Relaxed structures from a DFT study of gaseous Si(O)H(OH); name: hydrido(hydroxo)oxosilicon

They can include metastable forms and fragments. An ion may have rearranged or come apart. Learned potentials proposed many of the starting structures.

The neutral form of Si(O)H(OH) (2 H, 2 O and 1 Si atoms, singlet), relaxed in ωB97X-D3(BJ):
5
pbc="F F F"
Si -0.058 0.098 -0.477
O 1.104 0.871 -1.059
H -1.266 -0.348 -1.183
O -0.243 -0.413 1.049
H 0.463 -0.207 1.671

The cation of Si(O)H(OH) (2 H, 2 O and 1 Si atoms, charge +1, doublet), relaxed in ωB97X-D3(BJ):
5
pbc="F F F"
Si -0.102 0.064 -0.452
O 1.205 0.891 -0.943
H -1.132 -0.226 -1.444
O -0.261 -0.408 1.024
H 0.289 -0.321 1.814

The anion of Si(O)H(OH) (2 H, 2 O and 1 Si atoms, charge -1, doublet), relaxed in ωB97X-D3(BJ):
5
pbc="F F F"
Si -0.189 0.345 -0.524
O 1.332 0.591 -0.794
H -0.87 -0.759 -1.343
O -0.528 -0.188 1.069
H 0.255 0.011 1.593
